Relaxed structures: Fm-3m BaO(100) on Pnma Ca2Ge(001)

7 cells of BaO(100) on 3 of Ca2Ge(001), with [01-3] along [1-10]; the film is strained by +4.5% and −1.0% in the plane and −0.9% along its normal. The learned potential PET-MAD placed the film on the substrate, for up to three pairs of terminations. DFT then relaxed up to 6 Å on each side of the interface, with the rest of the substrate held and the rest of the film rigid, and the same atoms of each slab alone.

The interface (49 Ba, 60 Ca, 30 Ge and 49 O atoms), relaxed in r2SCAN+rVV10:
188
Lattice="4.8228 7.6155 0 -9.6456 7.6155 0 0 0 53.76" pbc="T T F"
Ca -1.206 3.532 7.124
Ca -6.029 11.148 7.124
Ca -1.206 11.148 7.124
Ge 1.203 1.95 7.783
Ca -3.626 6.615 7.782
Ca 1.197 6.615 7.782
Ge -3.62 9.566 7.783
Ge 1.203 9.566 7.783
Ca -3.626 14.23 7.782
Ca -1.208 1.082 9.285
Ca -6.031 8.698 9.285
Ca -1.208 8.698 9.285
Ge -6.037 5.694 9.408
Ge -1.214 5.694 9.408
Ge -6.037 13.31 9.408
Ca -3.619 3.701 10.174
Ca 1.204 3.701 10.174
Ca -3.619 11.317 10.174
Ca -8.437 7.516 11.454
Ca -3.615 7.516 11.454
Ca 1.208 7.516 11.454
Ge -1.206 1.931 12.133
Ge -6.029 9.546 12.133
Ge -1.206 9.546 12.133
Ca -6.029 4.983 12.374
Ca -1.206 4.983 12.374
Ca -6.029 12.598 12.374
Ca 1.206 2.633 13.747
Ca -3.617 10.248 13.747
Ca 1.206 10.248 13.747
Ge -3.617 5.685 13.988
Ge 1.206 5.685 13.988
Ge -3.617 13.3 13.988
Ca -6.029 7.756 14.665
Ca -1.206 7.756 14.665
Ca 3.617 7.756 14.665
Ca -1.206 3.948 15.955
Ca -6.029 11.564 15.955
Ca -1.206 11.564 15.955
Ge -8.44 9.493 16.632
Ge -3.617 9.493 16.632
Ge 1.206 9.493 16.632
Ca -3.617 6.44 16.873
Ca 1.206 6.44 16.873
Ca -3.617 14.056 16.873
Ca -1.206 1.175 18.246
Ca -6.029 8.79 18.246
Ca -1.206 8.79 18.246
Ge -6.029 5.738 18.487
Ge -1.206 5.738 18.487
Ge 3.617 5.738 18.487
Ca -3.617 3.667 19.164
Ca 1.206 3.667 19.164
Ca -3.617 11.283 19.164
Ca -8.44 7.475 20.454
Ca -3.617 7.475 20.454
Ca 1.206 7.475 20.454
Ge -1.206 1.931 21.131
Ge -6.029 9.546 21.131
Ge -1.206 9.546 21.131
Ca -6.029 4.983 21.372
Ca -1.206 4.983 21.372
Ca -6.029 12.598 21.372
Ca 1.206 2.633 22.745
Ca -3.617 10.248 22.745
Ca 1.206 10.248 22.745
Ge -3.617 5.685 22.986
Ge 1.206 5.685 22.986
Ge -3.617 13.3 22.986
Ca -1.167 7.715 23.595
Ca 3.657 7.754 23.664
Ca -6.093 7.737 23.759
Ca -1.23 11.594 24.818
Ca -1.202 3.91 24.946
Ca -5.965 11.476 25.081
Ge 1.225 9.549 25.638
Ge -3.675 9.557 25.643
Ge 1.156 1.866 25.748
Ca -3.58 6.605 25.734
Ca 1.265 6.528 25.838
Ca -3.705 14.092 25.973
Ge -5.989 5.776 27.118
Ca -1.2 8.75 27.091
Ge -1.191 5.711 27.317
Ca -1.441 1.196 27.549
Ca -6.018 8.634 27.527
Ge -5.998 13.254 27.602
Ca 1.206 3.926 27.891
Ca -3.733 4.191 27.904
Ca -3.063 11.311 28.272
O -1.794 9.628 29.034
O -1.789 1.546 29.885
Ba -3.015 7.579 29.856
O -6.09 8.569 29.901
O 1.256 3.648 30.198
O -3.918 4.614 30.228
Ba 1.829 6.624 30.171
Ba -8.806 8.685 30.22
Ba -6.237 5.861 30.321
Ba -1.272 4.395 30.392
Ba 0.283 9.676 30.362
Ba -5.698 11.038 30.371
O -3.335 11.872 30.613
O -0.592 7.086 30.721
Ba -2.631 10.543 32.744
O 2.432 6.496 32.868
O -3.382 7.69 32.868
O -8.852 8.656 32.856
Ba -1.882 1.6 32.998
Ba 1.478 3.926 33.028
Ba -3.965 4.929 33.025
Ba -5.963 8.266 33.028
O 0.127 9.854 32.976
Ba -4.572 13.558 32.984
O -1.232 4.291 33.079
O -6.58 5.593 33.113
Ba -0.76 7.201 33.116
O -5.468 10.938 33.061
O -1.901 1.685 35.71
O 1.544 3.861 35.71
Ba -1.212 4.405 35.71
O -3.968 4.949 35.71
Ba -6.724 5.493 35.71
Ba 2.233 6.581 35.71
O -0.523 7.125 35.71
Ba -3.279 7.669 35.71
O -6.035 8.213 35.71
Ba -8.791 8.757 35.71
Ba 0.166 9.845 35.71
O -2.59 10.389 35.71
Ba -5.346 10.933 35.71
O -4.657 13.653 35.71
Ba -1.901 1.685 38.442
Ba 1.544 3.861 38.442
O -1.212 4.405 38.442
Ba -3.968 4.949 38.442
O -6.724 5.493 38.442
O 2.233 6.581 38.442
Ba -0.523 7.125 38.442
O -3.279 7.669 38.442
Ba -6.035 8.213 38.442
O -8.791 8.757 38.442
O 0.166 9.845 38.442
Ba -2.59 10.389 38.442
O -5.346 10.933 38.442
Ba -4.657 13.653 38.442
O -1.901 1.685 41.174
O 1.544 3.861 41.174
Ba -1.212 4.405 41.174
O -3.968 4.949 41.174
Ba -6.724 5.493 41.174
Ba 2.233 6.581 41.174
O -0.523 7.125 41.174
Ba -3.279 7.669 41.174
O -6.035 8.213 41.174
Ba -8.791 8.757 41.174
Ba 0.166 9.845 41.174
O -2.59 10.389 41.174
Ba -5.346 10.933 41.174
O -4.657 13.653 41.174
Ba -1.899 1.689 43.922
Ba 1.546 3.865 43.922
Ba -3.966 4.952 43.922
Ba -0.521 7.128 43.922
Ba -6.033 8.216 43.922
Ba -2.588 10.392 43.922
Ba -4.655 13.656 43.922
O -1.229 4.405 43.981
O -6.74 5.493 43.981
O 2.216 6.581 43.981
O -3.296 7.669 43.981
O -8.807 8.757 43.981
O 0.149 9.845 43.981
O -5.362 10.933 43.981
O -1.906 1.672 46.486
O 1.539 3.847 46.486
O -3.973 4.935 46.486
O -0.528 7.111 46.486
O -6.04 8.199 46.486
O -2.595 10.375 46.486
O -4.662 13.639 46.486
Ba -1.214 4.402 46.609
Ba -6.726 5.489 46.609
Ba 2.231 6.577 46.609
Ba -3.281 7.665 46.609
Ba -8.793 8.753 46.609
Ba 0.164 9.841 46.609
Ba -5.348 10.929 46.609

The strained slab of Fm-3m BaO(100) alone (49 Ba and 49 O atoms), relaxed in r2SCAN+rVV10:
98
Lattice="4.8228 7.6155 0 -9.6456 7.6155 0 0 0 30.24" pbc="T T F"
Ba -1.198 4.425 6.966
Ba -6.71 5.514 6.966
Ba 2.247 6.599 6.967
Ba -3.262 7.691 6.965
Ba -8.777 8.777 6.968
Ba 0.182 9.865 6.965
Ba -5.333 10.952 6.966
O -1.993 1.649 7.089
O 1.452 3.826 7.089
O -4.061 4.909 7.089
O -0.617 7.088 7.089
O -6.128 8.176 7.089
O -2.683 10.349 7.089
O -4.749 13.615 7.089
O -1.212 4.415 9.579
Ba -3.962 4.968 9.65
O -6.724 5.504 9.579
O 2.233 6.591 9.578
O -3.279 7.68 9.579
O -8.791 8.768 9.578
O 0.166 9.855 9.579
O -5.346 10.943 9.579
Ba -4.652 13.671 9.65
Ba -1.896 1.705 9.65
Ba 1.549 3.879 9.651
Ba -0.518 7.145 9.65
Ba -6.027 8.231 9.65
Ba -2.585 10.409 9.65
O -1.9 1.699 12.395
O 1.545 3.875 12.395
Ba -1.211 4.419 12.395
O -3.967 4.963 12.395
Ba -6.723 5.507 12.395
Ba 2.234 6.595 12.395
O -0.522 7.139 12.395
Ba -3.278 7.683 12.395
O -6.034 8.227 12.395
Ba -8.79 8.771 12.395
Ba 0.167 9.859 12.395
O -2.589 10.403 12.395
Ba -5.345 10.947 12.395
O -4.656 13.667 12.395
Ba -1.9 1.699 15.127
Ba 1.545 3.875 15.127
O -1.211 4.419 15.127
Ba -3.967 4.963 15.127
O -6.723 5.507 15.127
O 2.234 6.595 15.127
Ba -0.522 7.139 15.127
O -3.278 7.683 15.127
Ba -6.034 8.227 15.127
O -8.79 8.771 15.127
O 0.167 9.859 15.127
Ba -2.589 10.403 15.127
O -5.345 10.947 15.127
Ba -4.656 13.667 15.127
O -1.9 1.699 17.859
O 1.545 3.875 17.859
Ba -1.211 4.419 17.859
O -3.967 4.963 17.859
Ba -6.723 5.507 17.859
Ba 2.234 6.595 17.859
O -0.522 7.139 17.859
Ba -3.278 7.683 17.859
O -6.034 8.227 17.859
Ba -8.79 8.771 17.859
Ba 0.167 9.859 17.859
O -2.589 10.403 17.859
Ba -5.345 10.947 17.859
O -4.656 13.667 17.859
Ba -1.898 1.703 20.608
Ba 1.547 3.879 20.608
Ba -3.964 4.966 20.608
Ba -0.52 7.142 20.608
Ba -6.031 8.23 20.608
Ba -2.586 10.406 20.608
Ba -4.653 13.67 20.608
O -1.227 4.419 20.666
O -6.739 5.507 20.666
O 2.218 6.595 20.666
O -3.294 7.683 20.666
O -8.806 8.771 20.666
O 0.151 9.859 20.666
O -5.361 10.947 20.666
O -1.905 1.686 23.171
O 1.54 3.861 23.171
O -3.972 4.949 23.171
O -0.527 7.125 23.171
O -6.039 8.213 23.171
O -2.594 10.389 23.171
O -4.661 13.653 23.171
Ba -1.213 4.416 23.294
Ba -6.725 5.503 23.294
Ba 2.232 6.591 23.294
Ba -3.28 7.679 23.294
Ba -8.791 8.767 23.294
Ba 0.165 9.855 23.294
Ba -5.347 10.943 23.294
